Relaxed surfaces of Ca4Rh3 (I-43d)

Miller indices refer to the conventional cell with roughly a = 8.6 Å. A slab's termination, or an adsorbate's site, needn't be the most stable one. Unless it was free, the lattice is the bulk crystal's, which may come from another functional.

A (110) slab (16 Ca and 12 Rh atoms), relaxed in r2SCAN with the first 11 atoms held:
28
Lattice="7.4406 0 0 -2.4802 7.015 0 0 0 26.4743" pbc="T T F"
Ca -0.336 4.786 11.244
Rh 3.1 0.438 11.307
Ca 4.625 2.704 12.066
Ca 3.384 6.211 12.066
Rh 1.86 3.946 12.826
Ca 0.904 1.279 12.889
Rh -1.86 5.261 13.585
Rh 5.58 1.315 14.345
Ca 0.904 6.54 14.281
Ca -0.232 3.508 15.104
Ca 3.488 3.508 15.104
Ca 5.23 2.76 7.485
Ca 2.108 5.728 8.46
Rh -0.23 4.22 8.558
Ca -1.864 6.866 9.021
Rh 4.621 4.326 9.623
Rh 4.845 1.069 9.705
Ca 2.244 2.725 9.859
Rh -0.509 2.211 10.036
Ca 4.989 6.652 15.808
Rh 1.916 1.317 17.01
Ca 4.889 1.263 17.077
Rh 3.126 5.432 17.548
Rh 5.368 4.167 17.62
Rh -0.109 2.579 17.885
Ca 0.368 5.572 18.105
Ca 2.725 3.091 18.943
Ca 4.766 6.997 19.175

A (111) slab (40 Ca and 30 Rh atoms), relaxed in r2SCAN with the first 25 atoms held:
70
Lattice="12.1504 0 0 6.0752 10.5226 0 0 0 27.421" pbc="T T F"
Ca 9.936 4.786 11.514
Ca 15.188 6.211 11.514
Ca 11.328 10.048 11.514
Ca 6.075 3.508 11.618
Rh 12.91 4.823 12.47
Rh 9.872 7.453 12.47
Rh 13.669 8.769 12.47
Ca 8.29 1.279 12.755
Ca 3.038 2.704 12.755
Ca 6.898 6.54 12.755
Ca 0 0 12.858
Rh 5.316 1.315 13.71
Rh 8.353 3.946 13.71
Rh 4.556 5.261 13.71
Ca 11.328 3.033 13.995
Ca 16.011 8.294 13.995
Ca 9.113 9.719 13.995
Ca 12.15 7.015 14.098
Rh 9.872 0.438 14.951
Rh 1.519 1.754 14.951
Rh 6.835 8.33 14.951
Ca 14.365 4.786 15.235
Ca 9.113 6.211 15.235
Ca 12.973 10.048 15.235
Ca 6.075 3.508 15.338
Ca 13.31 5.89 7.177
Ca 16.615 8.581 7.395
Ca 1.225 0.693 7.465
Ca 9.578 7.147 7.492
Ca 11.991 9.86 7.481
Rh 7.236 8.475 8.178
Ca 6.552 5.497 8.541
Rh 14.229 10.386 8.464
Rh 9.438 10.04 8.633
Rh 11.004 5.051 8.675
Ca 4.268 2.343 8.838
Ca 9.78 2.273 8.847
Rh 14.363 7.865 8.76
Rh 3.751 5.85 8.902
Rh 6.958 1.618 9.806
Rh 5.993 10.164 9.782
Ca 13.257 3.727 9.878
Rh 5.348 7.625 9.951
Rh 2.022 0.958 10.346
Ca 12.083 7.066 10.353
Ca 8.318 8.476 10.588
Ca 15.508 9.702 10.642
Rh 11.627 1.864 11.063
Ca 5.385 6.47 16.288
Ca 3.741 1.461 16.383
Ca 9.009 2.583 16.365
Rh 8.828 9.08 16.633
Rh 12.052 3.054 16.66
Rh 15.695 8.677 16.706
Ca 6.082 10.519 16.691
Rh 12.367 5.494 17.127
Rh 13.171 8.057 17.164
Rh 10.646 7.431 17.29
Rh 6.474 1.61 17.501
Rh 14.937 6.248 17.668
Rh 4.584 4.016 17.825
Rh 7.183 4.725 17.899
Ca 7.964 7.519 18.538
Ca 11.117 9.854 18.544
Ca 14.673 10.258 18.469
Ca 14.022 3.485 18.585
Ca 10.11 4.754 18.62
Ca 4.63 6.102 19.579
Ca 12.959 6.887 19.561
Ca 6.433 2.925 19.764

A (100) slab (24 Ca and 18 Rh atoms), relaxed in r2SCAN with the first 16 atoms held:
42
Lattice="8.5916 0 0 0 8.5916 0 0 0 27.9075" pbc="T T F"
Ca 4.878 4.878 11.806
Ca 3.714 8.01 11.806
Rh 4.296 2.148 12.298
Ca 7.025 1.566 12.79
Ca 1.566 2.73 12.79
Rh 1.074 0 13.372
Rh 7.518 4.296 13.372
Ca 1.566 5.862 13.954
Ca 7.025 7.025 13.954
Rh 4.296 6.444 14.446
Ca 3.714 0.582 14.938
Ca 4.878 3.714 14.938
Rh 6.444 1.074 15.52
Rh 2.148 3.222 15.52
Ca 0.582 0.582 16.102
Ca 8.01 3.714 16.102
Ca 7.573 7.561 7.907
Ca 0.445 4.435 8.175
Ca 4.274 5.733 8.276
Rh 4.205 8.431 9.05
Rh 2.053 7.135 9.229
Ca 6.15 2.175 9.549
Rh 6.732 5.233 9.475
Ca 2.925 2.265 9.569
Rh 6.242 7.68 10.245
Rh 2.175 4.815 10.3
Ca 0.437 0.486 10.534
Rh 8.387 3.384 10.752
Ca 8.573 6.147 11.237
Ca 6.307 7.076 16.879
Ca 3.243 6.053 17.121
Rh 1.382 4.116 17.726
Rh 0.348 6.333 17.662
Rh 4.23 0.019 17.964
Rh 5.767 4.641 18.172
Ca 6.389 1.759 18.336
Ca 3.411 2.719 18.521
Rh 0.464 1.956 18.697
Rh 8.044 8.158 18.976
Ca 1.942 8.226 19.643
Ca 8.095 4.582 19.783
Ca 5.485 7.015 19.956
